Relaxed structures from a DFT study of an O vacancy near the interface of amorphous HfO2 on amorphous In3GaZn2O8

They can include metastable forms and reference structures, such as a clean host or a free molecule. Learned potentials proposed many of the starting structures, and made any amorphous part.

A periodic cell (Ga10Hf40In30O159Zn20, charge +1, net moment 1 μB), relaxed in HSE06:
259
Lattice="11 0 0 0 11 0 0 0 26.6804" pbc="T T T"
O 4.33 5.734 0.323
In 1.716 9.229 0.322
O 5.069 0.016 0.528
O 3.469 8.249 0.749
Ga 0.839 4.054 0.771
In 9.644 1.792 0.945
O 10.537 5.399 0.946
Zn 5.064 1.887 1.091
O 0.365 7.808 1.151
O 7.021 5.258 1.413
Zn 6.895 7.322 1.389
O 7.404 9.636 1.451
O 8.849 7.338 1.569
In 9.584 9.361 1.713
O 0.605 2.557 1.914
In 4.949 9.475 1.927
In 1.905 0.911 2.033
O 1.911 5.037 2.035
In 3.669 6.481 2.101
O 0.721 10.114 2.146
Zn 7.244 0.394 2.245
In 8.894 5.251 2.32
O 3.57 2.152 2.431
Ga 0.721 6.47 2.418
O 9.281 0.319 2.485
Zn 5.993 4.108 2.536
O 6.418 2.233 2.562
O 9.178 3.17 2.742
O 5.393 7.577 2.769
O 3.248 10.415 2.918
Zn 3.02 3.784 3.318
O 2.133 7.315 3.297
O 4.595 5.004 3.472
O 5.877 10.647 3.57
O 10.46 6.005 3.684
Zn 4.385 0.886 3.793
In 1.818 9.244 3.81
Zn 7.825 2.326 3.962
In 0 3.306 3.973
O 7.798 5.467 4.151
O 0.749 1.29 4.272
In 10.083 0.027 4.538
In 5.766 6.525 4.658
O 1.848 3.885 4.848
O 7.33 7.984 4.92
O 8.148 0.621 4.969
In 9.193 7.048 4.976
In 6.742 9.871 5.327
O 3.583 1.339 5.444
O 9.78 3.598 5.617
O 7.046 2.986 5.651
Ga 8.032 4.543 5.785
O 3.905 6.863 5.771
O 1.962 9.134 5.844
In 1.633 1.381 6.224
In 2.642 5.23 6.242
O 6.334 5.415 6.343
O 4.814 9.682 6.34
O 10.818 0.15 6.55
O 9.895 8.261 6.497
Ga 3.487 8.412 6.662
Ga 4.315 0.398 6.859
Zn 5.509 3.524 6.893
O 9.031 5.721 6.88
In 7.677 1.387 6.959
Zn 0.439 9.299 7.021
O 7.473 10.338 7.219
O 5.614 1.542 7.429
O 1.033 5.597 7.43
O 3.838 4.196 7.517
In 10.57 4.065 7.601
O 2.768 0.367 7.823
O 0.903 2.398 7.911
Ga 9.164 7.293 7.884
O 9.097 2.352 8.055
Zn 6.426 6.078 8.118
O 3.006 8.125 8.448
In 10.39 0.651 8.576
O 7.541 7.597 8.685
O 6.42 4.095 8.768
O 0.589 9.816 8.919
Zn 1.415 6.715 8.995
In 7.069 9.716 9.127
O 10.399 7.109 9.216
Zn 5.448 1.335 9.44
Zn 2.121 2.122 9.406
In 2.71 10 9.473
O 9.951 4.369 9.644
In 4.386 4.47 9.55
O 4.989 10.419 9.584
O 7.326 1.206 9.739
O 5.339 6.414 9.742
O 9.112 10.075 9.713
In 8.047 3.332 9.767
O 4.032 2.489 9.913
O 2.708 5.654 10.179
Ga 10.556 8.829 10.274
O 10.462 1.288 10.515
O 2.32 0.575 10.731
Ga 9.767 5.957 10.734
In 3.751 7.37 10.674
O 1.281 7.883 10.764
In 6.967 7.062 11.06
O 6.601 9.076 11.125
O 1.632 3.059 11.155
O 7.987 5.297 11.172
In 8.604 0.6 11.271
O 9.149 7.697 11.283
O 3.509 9.192 11.501
Ga 5.136 10.147 11.575
In 10.629 3.083 11.682
O 8.54 2.741 11.765
Zn 0.786 0.406 11.861
In 3.575 1.972 11.957
O 4.02 4.095 12.111
In 2.038 4.874 12.062
O 10.848 5.254 12.102
O 10.831 9.702 12.059
O 5.423 0.908 12.22
O 5.222 6.818 12.45
In 1.316 8.316 12.806
Zn 8.07 4.273 12.911
O 8.056 10.681 13.001
In 9.102 8.792 13.071
O 10.796 1.496 13.161
Ga 4.956 5.162 13.234
O 2.237 6.479 13.427
O 2.592 1.011 13.546
O 5.177 9.869 13.638
O 6.388 4.171 13.753
O 1.173 3.895 13.889
O 10.636 7.55 13.89
Zn 5.796 8.038 13.945
O 7.659 7.665 13.975
Hf 6.356 0.42 14.207
O 9.263 4.627 14.386
Hf 0.057 5.638 14.368
Zn 3.356 10.383 14.352
Zn 9.787 0.725 14.735
Hf 1.175 2.04 14.691
O 2.236 8.777 14.671
O 4.326 5.333 14.985
O 5.217 1.946 15.057
O 8.064 0.428 15.384
Hf 3.092 6.975 15.381
O 0.491 10.957 15.395
Zn 8.29 6.744 15.512
O 10.431 2.438 15.681
Hf 5.837 3.916 15.729
O 4.864 7.991 15.656
O 1.499 5.833 15.925
O 2.461 2.42 16.216
O 10.019 5.986 16.239
O 5.83 10.776 16.16
O 7.502 2.814 16.342
O 3.103 10.757 16.301
Hf 9.26 3.908 16.404
O 6.986 5.45 16.355
Hf 1.366 9.749 16.682
Hf 4.341 1.253 16.825
O 7.633 7.953 17.026
Hf 5.791 8.939 17.182
Hf 7.779 0.936 17.312
O 4.709 3.397 17.312
O 2.469 7.838 17.285
O 10.787 8.307 17.39
O 0.096 4.113 17.615
Hf 0.616 6.432 17.677
O 9.461 10.695 17.664
Hf 1.971 3.326 17.909
O 8.62 4.656 18.206
O 5.933 1.276 18.311
O 9.21 2.069 18.281
Hf 7.075 6.024 18.326
Hf 9.021 8.821 18.329
O 5.298 7.389 18.41
O 4.485 9.885 18.531
O 7.204 10.031 18.507
O 1.278 10.679 18.484
O 3.352 1.92 18.671
O 2.162 5.167 18.739
O 0.875 2.134 19.13
Hf 10.463 0.564 19.242
O 5.975 4.82 19.323
Hf 5.236 3.007 19.429
Hf 10.019 3.672 19.438
Hf 3.611 8.14 19.386
O 10.667 5.875 19.523
O 8.335 7.194 19.483
O 1.488 7.713 19.757
O 10.003 9.491 19.998
Hf 5.882 10.69 20.022
Hf 2.487 0.679 20.072
O 6.807 2.437 20.511
Hf 1.513 5.773 20.646
O 4.498 1.022 20.722
O 9.816 1.939 20.724
O 8.692 4.506 20.737
O 3.616 6.559 20.663
O 2.703 9.71 20.742
O 5.059 9.024 20.912
O 0.631 0.188 21.01
O 0.464 3.987 21.05
Hf 9.286 6.346 21.132
O 4.3 3.677 21.15
Hf 0.697 9.075 21.187
O 7.306 10.627 21.385
O 2.295 1.92 21.717
O 0.092 6.977 21.894
Hf 7.47 3.477 21.995
Hf 0.316 2.142 22.076
O 8.031 7.605 22.107
Hf 4.383 5.477 22.219
O 6.4 5.202 22.397
O 2.251 5.626 22.542
Hf 4.14 2.13 22.647
Hf 3.89 9.135 22.593
Hf 8.196 9.52 22.668
O 1.948 8.56 22.831
O 10.212 9.396 22.809
O 4.189 0.027 23.136
O 8.849 5.351 23.093
O 6.183 2.349 23.267
O 8.874 2.604 23.289
O 4.77 7.362 23.285
O 4.018 4.027 23.628
O 0.591 0.66 23.752
O 0.418 3.22 23.835
Hf 7.26 6.571 23.801
Hf 1.344 6.858 23.816
O 7.263 8.635 24.27
O 8.607 10.899 24.274
Hf 9.714 4.187 24.542
O 3.186 1.805 24.589
Hf 7.518 1.698 24.68
Hf 10.513 10.227 24.69
O 6.124 0.182 24.935
O 10.933 5.888 24.908
O 3.737 9.193 24.869
O 5.754 5.791 25.003
O 2.796 6.287 25.054
Hf 4.118 0.104 25.282
Hf 1.163 1.883 25.283
O 0.582 8.483 25.273
O 8.047 3.489 25.504
O 8.413 6.261 25.496
Hf 3.84 4.308 25.591
Hf 4.471 7.37 25.578
Hf 7.274 9.875 26.051
O 10.856 0.523 26.24
O 10.594 3.111 26.226
O 9.288 9.132 26.216
O 2.159 3.502 26.296
Zn 6.729 4.645 26.296
Hf 10.037 7.089 26.337
O 5.273 3.143 26.353
O 2.372 0.254 26.581
O 6.02 8.286 26.57
O 7.939 0.943 26.66

A periodic cell (Ga10Hf40In30O159Zn20, charge +1, net moment 1 μB), relaxed in HSE06:
259
Lattice="11 0 0 0 11 0 0 0 26.6804" pbc="T T T"
O 4.358 5.765 0.314
In 1.72 9.241 0.294
O 5.065 0.042 0.504
O 3.478 8.279 0.723
Ga 0.835 4.077 0.759
In 9.636 1.829 0.944
O 10.518 5.417 0.929
Zn 5.066 1.895 1.093
O 0.375 7.829 1.123
O 7.056 5.294 1.415
Zn 6.898 7.348 1.39
O 7.388 9.692 1.451
O 8.847 7.383 1.616
In 9.576 9.401 1.702
O 0.604 2.58 1.917
In 4.955 9.508 1.908
In 1.902 0.939 1.967
O 1.925 5.081 1.973
In 3.677 6.52 2.08
O 0.691 10.149 2.12
Zn 7.231 0.436 2.288
O 3.564 2.174 2.425
Zn 5.95 4.134 2.439
In 8.912 5.266 2.352
Ga 0.738 6.497 2.389
O 9.264 0.355 2.483
O 6.44 2.284 2.531
O 5.391 7.612 2.75
O 9.183 3.198 2.762
O 3.221 10.446 2.857
Zn 3.024 3.832 3.272
O 2.144 7.357 3.255
O 4.61 5.037 3.431
O 5.815 10.711 3.552
O 10.477 6.097 3.652
In 1.795 9.277 3.741
Zn 4.292 0.897 3.819
Zn 7.777 2.445 3.986
In 0.015 3.314 4.007
O 7.885 5.6 4.228
O 0.684 1.281 4.312
In 9.977 0.092 4.52
In 5.731 6.57 4.658
In 9.146 7.347 4.673
O 1.847 3.993 4.759
O 7.247 8.102 4.849
O 8.057 0.701 4.95
In 6.648 9.959 5.325
O 3.481 1.273 5.479
O 9.806 3.687 5.62
O 7.061 3.091 5.692
O 3.817 6.898 5.676
O 1.864 9.247 5.769
Ga 8.079 4.646 5.858
In 2.593 5.252 6.233
In 1.548 1.142 6.267
O 6.319 5.523 6.344
O 4.751 9.689 6.322
O 10.679 0.01 6.516
O 9.884 7.958 6.493
Ga 3.385 8.442 6.569
Ga 4.262 0.386 6.911
Zn 5.505 3.588 6.891
In 7.625 1.428 6.972
Zn 0.329 9.159 6.998
O 7.449 10.363 7.198
O 5.562 1.564 7.394
O 8.836 5.337 7.411
O 3.833 4.258 7.5
O 1.012 5.52 7.481
In 10.573 3.977 7.662
O 2.734 0.27 7.897
O 0.856 2.254 7.915
Ga 9.151 7.068 7.915
O 9.095 2.313 8.058
Zn 6.368 6.058 8.169
O 2.831 8.099 8.28
In 10.309 0.575 8.571
O 7.539 7.563 8.71
O 6.345 4.085 8.795
O 0.484 9.763 8.864
Zn 1.469 6.712 8.996
In 7.034 9.659 9.086
O 10.404 7.033 9.262
Zn 5.426 1.321 9.421
Zn 2.123 1.948 9.376
In 2.623 9.791 9.538
In 4.313 4.466 9.554
O 5.021 10.391 9.564
O 7.302 1.255 9.702
In 8.025 3.361 9.749
O 9.042 10.044 9.723
O 10.032 4.242 9.775
O 5.274 6.417 9.824
O 3.99 2.456 9.886
O 2.663 5.65 10.247
Ga 10.502 8.799 10.262
O 10.427 1.201 10.517
O 2.312 0.453 10.737
O 1.311 8.021 10.715
Ga 9.797 5.906 10.766
In 7.001 7.048 10.991
In 3.774 7.177 11.131
O 6.644 9.065 11.148
In 8.524 0.584 11.245
O 1.647 2.966 11.18
O 8.008 5.265 11.155
O 9.163 7.66 11.313
O 3.571 9.145 11.521
Ga 5.165 10.124 11.537
In 10.61 3.031 11.583
O 8.513 2.706 11.758
Zn 0.759 0.383 11.854
In 3.566 1.919 11.926
O 4.044 4.067 12.103
In 2.031 4.782 12.108
O 10.798 9.686 12.083
O 5.428 0.881 12.208
O 10.87 5.229 12.157
O 5.403 6.748 12.539
In 1.311 8.313 12.789
Zn 8.044 4.21 12.9
O 8.056 10.697 13.014
In 9.115 8.795 13.077
O 10.825 1.519 13.156
O 2.6 6.595 13.164
Ga 4.973 5.096 13.27
O 2.617 1.007 13.558
O 5.202 9.858 13.661
O 6.39 4.094 13.794
O 1.231 3.935 13.947
O 10.688 7.485 13.855
Zn 5.869 8.051 13.978
O 7.727 7.737 14.089
Hf 6.364 0.416 14.207
Zn 3.373 10.369 14.332
O 9.192 4.596 14.414
Hf 10.966 5.577 14.37
Zn 9.793 0.743 14.702
Hf 1.194 2.035 14.684
O 2.23 8.768 14.653
O 4.321 5.305 15.006
O 5.213 1.926 15.089
Hf 3.134 6.999 15.345
O 8.079 0.45 15.385
O 0.498 10.963 15.395
Zn 8.287 6.723 15.569
O 10.448 2.452 15.663
O 4.892 7.983 15.67
Hf 5.826 3.898 15.767
O 1.482 5.919 15.818
O 2.467 2.384 16.23
O 5.868 10.769 16.182
O 10.005 5.952 16.253
O 3.123 10.721 16.29
O 7.486 2.806 16.385
Hf 9.252 3.87 16.437
O 6.961 5.446 16.387
Hf 1.374 9.745 16.674
Hf 4.346 1.218 16.841
O 7.641 7.941 17.065
Hf 5.813 8.938 17.2
Hf 7.786 0.92 17.313
O 4.676 3.393 17.341
O 2.49 7.831 17.269
O 10.799 8.295 17.383
O 0.136 4.12 17.603
Hf 0.644 6.421 17.639
O 9.472 10.691 17.67
Hf 2.013 3.319 17.911
O 9.248 2.084 18.246
O 8.634 4.658 18.226
O 5.944 1.272 18.324
Hf 9.042 8.815 18.341
Hf 7.079 6.025 18.35
O 5.309 7.393 18.429
O 4.497 9.896 18.531
O 7.222 10.028 18.523
O 1.29 10.679 18.479
O 3.365 1.897 18.679
O 2.182 5.186 18.712
O 0.898 2.141 19.132
Hf 10.485 0.573 19.229
O 5.983 4.813 19.34
Hf 5.242 2.998 19.438
Hf 10.051 3.684 19.434
Hf 3.622 8.149 19.384
O 10.69 5.887 19.512
O 8.349 7.194 19.499
O 1.509 7.73 19.759
O 10.019 9.495 20.003
Hf 5.898 10.703 20.028
Hf 2.499 0.681 20.084
O 6.825 2.44 20.51
Hf 1.533 5.789 20.631
O 4.514 1.038 20.729
O 9.832 1.949 20.706
O 8.727 4.51 20.748
O 3.63 6.566 20.657
O 2.719 9.72 20.748
O 5.074 9.036 20.913
O 0.64 0.197 21.008
O 0.49 3.998 21.041
Hf 9.307 6.355 21.133
O 4.304 3.686 21.152
Hf 0.71 9.084 21.189
O 7.322 10.649 21.387
O 2.304 1.927 21.722
O 0.111 6.99 21.889
Hf 7.479 3.493 21.985
Hf 0.324 2.154 22.069
O 8.05 7.62 22.103
Hf 4.395 5.49 22.217
O 6.414 5.221 22.385
O 2.263 5.639 22.535
Hf 4.151 2.148 22.649
Hf 3.903 9.149 22.589
Hf 8.21 9.534 22.663
O 1.963 8.571 22.831
O 10.226 9.41 22.809
O 4.199 0.044 23.128
O 8.861 5.377 23.096
O 6.194 2.372 23.263
O 8.89 2.622 23.274
O 4.783 7.376 23.278
O 4.032 4.046 23.633
O 0.597 0.678 23.745
O 0.429 3.239 23.826
Hf 7.269 6.594 23.792
Hf 1.355 6.87 23.808
O 7.268 8.658 24.262
O 8.617 10.917 24.264
Hf 9.726 4.204 24.531
O 3.198 1.825 24.586
Hf 7.535 1.717 24.666
Hf 10.518 10.249 24.687
O 6.135 0.207 24.922
O 10.938 5.909 24.905
O 3.748 9.21 24.855
O 5.766 5.81 24.992
O 2.807 6.305 25.052
Hf 4.127 0.121 25.267
Hf 1.169 1.904 25.273
O 0.582 8.503 25.257
O 8.055 3.513 25.488
O 8.409 6.293 25.5
Hf 3.847 4.333 25.594
Hf 4.488 7.392 25.567
Hf 7.278 9.907 26.047
O 10.859 0.55 26.238
O 10.6 3.131 26.219
O 9.288 9.154 26.219
O 2.166 3.514 26.292
Zn 6.757 4.684 26.288
Hf 10.041 7.105 26.333
O 5.279 3.19 26.388
O 2.369 0.267 26.556
O 7.954 0.972 26.639
O 6.034 8.311 26.564

A periodic cell (Ga10Hf40In30O159Zn20), relaxed in HSE06:
259
Lattice="11 0 0 0 11 0 0 0 26.6804" pbc="T T T"
O 4.312 5.771 0.316
In 1.713 9.239 0.303
O 5.07 0.076 0.498
O 3.468 8.275 0.724
Ga 0.806 4.097 0.79
In 9.611 1.849 0.946
O 10.502 5.446 0.98
Zn 5.171 1.945 1.137
O 0.338 7.855 1.143
Zn 6.848 7.279 1.347
O 7.037 5.272 1.389
O 8.795 7.405 1.507
O 7.369 9.767 1.47
In 9.567 9.422 1.704
In 1.955 0.937 1.918
O 0.639 2.562 1.911
In 4.994 9.512 1.889
O 1.875 5.096 2.025
In 3.651 6.514 2.107
O 0.736 10.177 2.067
O 3.596 2.166 2.424
In 8.876 5.344 2.41
Ga 0.672 6.517 2.432
Zn 7.275 0.425 2.489
O 9.294 0.386 2.458
O 6.468 2.274 2.619
O 9.225 3.231 2.722
Zn 6.14 4.197 2.745
O 5.388 7.61 2.754
O 3.258 10.441 2.839
Zn 3.024 3.816 3.261
O 2.103 7.375 3.267
O 4.559 5.043 3.451
O 5.814 10.648 3.62
O 10.326 6.292 3.686
In 1.799 9.314 3.726
Zn 4.317 0.891 3.816
Zn 7.898 2.481 4.036
In 0.022 3.187 3.982
O 7.527 5.217 4.052
O 0.667 1.174 4.321
In 9.992 10.906 4.526
In 5.755 6.537 4.647
In 9.447 7.978 4.598
O 1.832 3.921 4.759
O 8.094 0.661 4.921
O 7.366 7.983 4.877
In 6.666 9.838 5.342
O 3.487 1.228 5.479
O 9.781 3.679 5.552
O 3.817 6.859 5.678
O 7.084 3.052 5.754
Ga 8.049 4.673 5.804
O 1.9 9.27 5.763
In 2.601 5.196 6.212
In 1.552 1.109 6.266
O 6.329 5.527 6.364
O 4.778 9.629 6.362
O 9.992 7.975 6.584
Ga 3.385 8.403 6.559
O 10.7 10.997 6.568
Ga 4.277 0.344 6.901
In 7.651 1.374 6.936
Zn 5.534 3.552 6.902
Zn 0.419 9.171 7.071
O 7.482 10.309 7.19
O 5.583 1.507 7.401
O 8.845 5.314 7.371
O 3.851 4.217 7.488
O 1.028 5.466 7.475
In 10.555 3.949 7.615
O 2.757 0.256 7.909
O 0.87 2.25 7.91
Ga 9.175 7.036 7.892
O 9.097 2.285 8.053
Zn 6.388 6.045 8.178
O 2.8 8.085 8.271
In 10.323 0.563 8.58
O 7.568 7.536 8.724
O 6.349 4.069 8.813
O 0.525 9.77 8.936
Zn 1.464 6.672 8.98
In 7.059 9.637 9.091
O 10.416 7.001 9.27
Zn 5.433 1.297 9.409
Zn 2.139 1.936 9.365
In 4.32 4.45 9.538
In 2.657 9.785 9.543
O 5.037 10.362 9.576
O 7.308 1.217 9.713
In 8.032 3.324 9.736
O 9.059 10.022 9.734
O 10.025 4.22 9.764
O 5.272 6.412 9.822
O 4.005 2.441 9.89
O 2.669 5.62 10.239
Ga 10.518 8.771 10.271
O 10.431 1.188 10.524
O 2.332 0.447 10.749
O 1.327 7.971 10.739
Ga 9.797 5.883 10.757
In 7.003 7.032 10.989
In 3.759 7.162 11.123
O 1.649 2.951 11.178
O 8.008 5.251 11.161
O 6.668 9.053 11.164
In 8.533 0.56 11.253
O 9.173 7.64 11.318
O 3.586 9.133 11.523
Ga 5.183 10.108 11.544
In 10.61 3.019 11.574
Zn 0.765 0.368 11.846
O 8.513 2.688 11.759
In 3.572 1.905 11.926
O 4.042 4.049 12.116
In 2.031 4.766 12.104
O 10.805 9.671 12.088
O 5.437 0.868 12.22
O 10.869 5.209 12.154
O 5.395 6.74 12.538
In 1.309 8.296 12.796
Zn 8.04 4.194 12.896
O 8.071 10.688 13.033
In 9.113 8.778 13.073
O 10.829 1.504 13.154
O 2.596 6.574 13.172
Ga 4.968 5.09 13.272
O 2.625 1 13.567
O 5.207 9.847 13.669
O 6.39 4.095 13.802
O 1.23 3.919 13.946
O 10.684 7.471 13.86
Zn 5.864 8.035 13.983
O 7.724 7.727 14.092
Hf 6.361 0.413 14.212
Zn 3.375 10.358 14.333
O 9.193 4.575 14.411
Hf 10.964 5.56 14.364
O 2.233 8.762 14.646
Zn 9.788 0.728 14.695
Hf 1.192 2.021 14.681
O 4.316 5.301 15.008
O 5.211 1.926 15.096
Hf 3.125 6.992 15.345
O 8.071 0.468 15.391
O 0.49 10.946 15.393
Zn 8.284 6.724 15.578
O 10.448 2.439 15.665
O 4.884 7.977 15.676
Hf 5.818 3.904 15.774
O 1.478 5.903 15.814
O 2.46 2.377 16.231
O 10 5.949 16.243
O 5.861 10.769 16.185
O 3.118 10.716 16.291
O 7.478 2.818 16.393
Hf 9.256 3.861 16.435
O 6.939 5.462 16.388
Hf 1.369 9.742 16.685
Hf 4.335 1.218 16.845
O 7.634 7.95 17.066
Hf 5.802 8.941 17.204
Hf 7.776 0.93 17.318
O 4.656 3.4 17.341
O 2.462 7.831 17.253
O 10.783 8.298 17.384
O 0.133 4.125 17.597
Hf 0.635 6.423 17.631
O 9.46 10.703 17.674
Hf 2.012 3.327 17.906
O 9.243 2.1 18.238
O 8.633 4.675 18.211
O 5.932 1.28 18.323
Hf 9.033 8.825 18.349
Hf 7.076 6.032 18.352
O 5.303 7.406 18.442
O 4.489 9.908 18.533
O 7.211 10.037 18.528
O 1.28 10.69 18.479
O 3.355 1.901 18.68
O 2.172 5.195 18.71
O 0.893 2.156 19.128
Hf 10.479 0.589 19.228
O 5.973 4.82 19.328
Hf 5.23 3.008 19.445
Hf 10.045 3.703 19.433
Hf 3.626 8.171 19.419
O 10.686 5.906 19.503
O 8.338 7.209 19.501
O 1.516 7.753 19.77
O 10.014 9.509 20.002
Hf 5.885 10.717 20.033
Hf 2.485 0.705 20.098
O 6.822 2.455 20.499
Hf 1.525 5.806 20.632
O 4.503 1.057 20.731
O 9.822 1.968 20.696
O 8.704 4.532 20.723
O 3.626 6.568 20.656
O 2.707 9.748 20.762
O 5.053 9.05 20.92
O 0.623 0.216 21.009
O 0.469 4.02 21.041
Hf 9.297 6.37 21.14
O 4.296 3.707 21.154
Hf 0.7 9.102 21.2
O 7.305 10.652 21.391
O 2.283 1.957 21.722
O 0.102 7.009 21.883
Hf 7.471 3.515 21.98
Hf 0.297 2.174 22.081
O 8.04 7.634 22.105
Hf 4.383 5.514 22.236
O 6.402 5.237 22.392
O 2.245 5.662 22.534
Hf 3.889 9.175 22.617
Hf 4.133 2.176 22.657
Hf 8.2 9.545 22.675
O 1.953 8.592 22.842
O 10.22 9.419 22.809
O 4.172 0.076 23.131
O 8.858 5.39 23.07
O 6.177 2.389 23.235
O 8.89 2.642 23.25
O 4.774 7.393 23.277
O 4.016 4.072 23.638
O 0.583 0.709 23.736
O 0.41 3.27 23.83
Hf 7.258 6.61 23.803
Hf 1.335 6.887 23.822
O 8.62 10.941 24.236
O 7.261 8.672 24.274
Hf 9.702 4.245 24.541
Hf 7.529 1.728 24.641
O 3.178 1.862 24.586
Hf 10.51 10.274 24.692
O 6.129 0.219 24.897
O 10.937 5.921 24.928
O 3.763 9.237 24.858
O 5.761 5.837 25.014
O 2.796 6.335 25.04
Hf 4.122 0.16 25.279
Hf 1.147 1.939 25.273
O 0.571 8.523 25.262
O 8.019 3.539 25.441
O 8.424 6.283 25.463
Hf 3.828 4.333 25.608
Hf 4.473 7.405 25.585
Hf 7.263 9.96 26.076
O 10.848 0.588 26.22
O 10.573 3.168 26.231
O 9.275 9.198 26.21
O 5.255 3.155 26.335
O 2.137 3.543 26.308
Zn 6.702 4.635 26.312
Hf 10.011 7.132 26.353
O 2.362 0.274 26.525
O 7.955 1.007 26.581
O 6.015 8.346 26.587
